Relaxed surfaces of CaYAlO4 (Cmcm)

Miller indices refer to the conventional cell with roughly a = 5.1 Å, b = 11.8 Å, c = 5.1 Å. A slab's termination, or an adsorbate's site, needn't be the most stable one. Unless it was free, the lattice is the bulk crystal's, which may come from another functional.

A (001) slab (4 Al, 4 Ca, 16 O and 4 Y atoms), relaxed in r2SCAN with the first 12 atoms held:
28
Lattice="5.1383 0 0 -2.5692 5.9161 0 0 0 25.5883" pbc="T T F"
O 2.569 0.913 11.508
Ca 0 1.238 11.508
Al 2.569 3 11.508
Y 0 4.605 11.508
O 2.569 4.912 11.508
O -1.285 2.958 12.794
O 1.285 2.958 12.794
O 0 1.005 14.08
Y 2.569 1.311 14.08
Al 0 2.916 14.08
Ca 2.569 4.678 14.08
O 0 5.004 14.08
O 1.654 2.873 7.88
O -0.25 1.112 8.818
Al 0.178 2.952 8.927
Ca 2.533 4.72 8.908
Y 2.613 1.28 9.018
O -0.036 4.906 9.039
O 3.761 2.992 10.067
O 1.189 2.89 10.372
O 3.758 3.027 15.217
O 1.191 2.924 15.521
O 2.533 1.01 16.549
Y 0.044 4.636 16.57
Ca -0.037 1.196 16.681
Al 2.747 2.964 16.662
O 2.319 4.804 16.771
O -0.915 3.044 17.708

A (001) slab (4 Al, 4 Ca, 16 O and 4 Y atoms), relaxed in r2SCAN with the first 14 atoms held:
28
Lattice="5.1383 0 0 -2.5692 5.9161 0 0 0 24.3023" pbc="T T F"
O 0 1.005 10.222
Y 2.569 1.311 10.222
Al 0 2.916 10.222
Ca 2.569 4.678 10.222
O 0 5.004 10.222
O -1.285 2.958 11.508
O 1.285 2.958 11.508
O 2.569 0.913 12.794
Ca 0 1.238 12.794
Al 2.569 3 12.794
Y 0 4.605 12.794
O 2.569 4.912 12.794
O -1.285 2.958 14.08
O 1.285 2.958 14.08
Al 2.569 3.048 7.576
Ca 0 1.22 7.728
O 2.569 4.945 7.771
Y 0 4.709 7.86
O 2.569 0.892 7.984
O -1.261 2.992 8.891
O 1.261 2.992 8.891
Y 2.569 1.271 15.323
Al 0 2.97 15.335
O 0 4.89 15.299
O 0 1.114 15.427
Ca 2.569 4.71 15.433
O 1.814 2.864 16.713
O 3.324 2.864 16.713

A (010) slab (4 Al, 4 Ca, 16 O and 4 Y atoms), relaxed in r2SCAN with the first 8 atoms held:
28
Lattice="5.1383 0 0 0 5.1442 0 0 0 25.3071" pbc="T T F"
Y 2.569 3.858 11.342
Ca 0 1.286 11.416
O 0 3.858 11.649
O 2.569 1.286 11.741
O 2.569 3.858 13.566
O 0 1.286 13.658
Ca 0 3.858 13.891
Y 2.569 1.286 13.965
O 2.569 1.286 7.704
O 0 3.858 7.726
Ca 2.569 3.858 7.926
Y 0 1.286 8.115
Al 2.569 1.286 9.63
O 1.286 0.01 9.692
O 3.853 0.01 9.692
O 1.286 2.562 9.692
O 3.853 2.562 9.692
Al 0 3.858 9.684
Al 0 1.286 15.623
O 1.286 2.582 15.615
O 3.853 2.582 15.615
O 1.286 5.135 15.615
O 3.853 5.135 15.615
Al 2.569 3.858 15.677
Y 0 3.858 17.192
Ca 2.569 1.286 17.381
O 0 1.286 17.581
O 2.569 3.858 17.603

A (100) slab (8 Al, 8 Ca, 32 O and 8 Y atoms), relaxed in r2SCAN with the first 24 atoms held:
56
Lattice="5.1442 0 0 0 11.8323 0 0 0 25.5766" pbc="T T F"
O 3.858 0.913 11.504
Y 1.286 1.311 11.504
Al 3.858 3 11.504
Ca 1.286 4.678 11.504
O 3.858 4.912 11.504
O 1.286 6.921 11.504
Ca 3.858 7.154 11.504
Al 1.286 8.832 11.504
Y 3.858 10.521 11.504
O 1.286 10.92 11.504
O 0 2.958 12.788
O 2.572 2.958 12.788
O 0 8.874 12.788
O 2.572 8.874 12.788
O 1.286 1.005 14.073
Ca 3.858 1.238 14.073
Al 1.286 2.916 14.073
Y 3.858 4.605 14.073
O 1.286 5.004 14.073
O 3.858 6.829 14.073
Y 1.286 7.228 14.073
Al 3.858 8.916 14.073
Ca 1.286 10.594 14.073
O 3.858 10.828 14.073
O 2.898 3.119 7.872
O 0.326 8.713 7.872
Ca 3.817 1.204 8.917
Al 1.449 2.947 8.939
O 1.049 4.915 8.925
O 3.621 6.917 8.925
Al 4.021 8.885 8.939
Ca 1.245 10.628 8.917
O 1.27 1.082 9.011
Y 3.846 4.656 9.033
Y 1.274 7.176 9.033
O 3.842 10.75 9.011
O 5.035 2.936 10.047
O 2.463 8.896 10.047
O 2.473 3.003 10.373
O 5.045 8.829 10.373
O 5.045 2.913 15.203
O 2.473 8.92 15.203
O 2.463 2.98 15.53
O 5.035 8.852 15.53
Y 1.274 1.26 16.544
Y 3.846 10.572 16.544
Al 4.021 2.969 16.638
O 3.842 4.834 16.566
O 1.27 6.998 16.566
Al 1.449 8.863 16.638
O 3.621 1.001 16.651
Ca 1.245 4.712 16.659
Ca 3.817 7.121 16.659
O 1.049 10.831 16.651
O 0.326 2.797 17.705
O 2.898 9.035 17.705

A (101) slab (12 Al, 12 Ca, 48 O and 12 Y atoms), relaxed in r2SCAN with the first 28 atoms held:
84
Lattice="7.2708 0 0 0 11.8323 0 0 0 24.3885" pbc="T T F"
Ca 2.73 1.238 11.285
Y 6.365 1.311 11.285
O 0.912 2.958 11.285
O 4.547 2.958 11.285
Y 2.73 4.605 11.285
Ca 6.365 4.678 11.285
O 2.73 6.829 11.285
O 6.365 6.921 11.285
Al 6.365 8.832 11.285
O 0.912 8.874 11.285
Al 2.73 8.916 11.285
O 4.547 8.874 11.285
O 2.73 10.828 11.285
O 6.365 10.92 11.285
O 0.914 0.913 13.103
O 4.549 1.005 13.103
Al 4.549 2.916 13.103
Al 0.914 3 13.103
O 2.732 2.958 13.103
O 6.367 2.958 13.103
O 0.914 4.912 13.103
O 4.549 5.004 13.103
Ca 0.914 7.154 13.103
Y 4.549 7.228 13.103
O 2.732 8.874 13.103
O 6.367 8.874 13.103
Y 0.914 10.521 13.103
Ca 4.549 10.594 13.103
O 4.542 2.9 7.475
O 0.907 3.016 7.475
O 0.909 8.894 7.48
O 4.545 8.854 7.48
Al 2.73 8.69 7.666
Al 6.366 9.058 7.666
Ca 6.372 1.228 7.762
Ca 2.736 4.689 7.762
Y 2.743 1.295 7.883
Y 6.378 4.621 7.883
O 6.468 6.693 7.888
O 2.632 6.859 7.858
O 6.267 10.889 7.858
O 2.833 11.055 7.888
O 4.504 1.002 9.45
O 0.977 1.057 9.37
Al 0.918 2.956 9.439
Al 4.553 2.96 9.439
O 0.869 4.914 9.45
O 4.613 4.859 9.37
Y 0.868 7.221 9.355
Ca 4.586 7.173 9.381
O 2.731 8.887 9.45
O 6.366 8.861 9.45
Y 4.504 10.527 9.355
Ca 0.95 10.576 9.381
O 6.37 2.889 9.451
O 2.735 3.027 9.451
O 4.548 2.945 14.939
O 0.913 2.971 14.939
O 6.41 6.918 14.939
O 4.544 8.805 14.938
O 0.909 8.943 14.938
Al 2.726 8.872 14.95
Al 6.362 8.876 14.95
O 2.775 10.83 14.939
Y 2.775 1.305 15.033
Ca 6.329 1.257 15.007
Y 6.411 4.611 15.033
Ca 2.693 4.659 15.007
O 2.666 6.973 15.019
O 6.302 10.775 15.019
O 4.446 0.777 16.5
O 1.012 0.943 16.531
O 4.647 4.973 16.531
O 0.811 5.139 16.5
Y 0.901 7.211 16.505
Y 4.536 10.537 16.505
Ca 4.543 7.144 16.626
Ca 0.907 10.605 16.626
Al 0.913 2.774 16.722
Al 4.549 3.142 16.722
O 6.37 2.938 16.909
O 2.734 2.978 16.909
O 6.373 8.816 16.913
O 2.737 8.932 16.913

A (021) slab (6 Al, 6 Ca, 24 O and 6 Y atoms), relaxed in r2SCAN with the first 18 atoms held:
42
Lattice="5.1383 0 0 -2.5692 7.8398 0 0 0 26.9457" pbc="T T F"
Ca 2.569 2.686 11.374
O 1.285 0.545 11.532
O 3.854 0.545 11.532
Ca 2.569 6.242 11.69
O 0 5.997 11.904
Al 0 1.357 12.53
O 2.569 4.55 13.162
Y 0 4.319 13.363
O 1.285 2.232 13.473
O 3.854 2.232 13.473
Y 2.569 0.146 13.583
O 2.569 7.754 13.784
Al 2.569 3.108 14.416
O 0 6.307 15.042
Ca 2.569 6.062 15.256
O -1.285 3.92 15.414
O 1.285 3.92 15.414
Ca 0 1.778 15.572
O 2.51 5.095 7.261
Ca 2.655 3.047 7.788
O -0.196 2.96 8.411
Al 2.58 5.876 8.733
O 2.353 1.394 9.362
O 1.392 6.964 9.401
O -1.162 6.601 9.486
Y 0.06 1.189 9.587
Y 0.074 4.636 9.778
O 2.37 4.482 9.93
Al 0.013 7.682 10.372
O -0.018 2.961 11.238
O 2.551 1.503 15.708
Al 0.013 4.623 16.574
O 2.37 7.822 17.016
Y 0.074 7.669 17.168
Y 2.629 3.275 17.359
O 1.392 5.34 17.544
O -1.162 5.703 17.46
O -0.216 3.07 17.584
Al 2.58 6.428 18.212
O 2.373 1.504 18.535
Ca 0.086 1.417 19.158
O 2.51 7.21 19.685
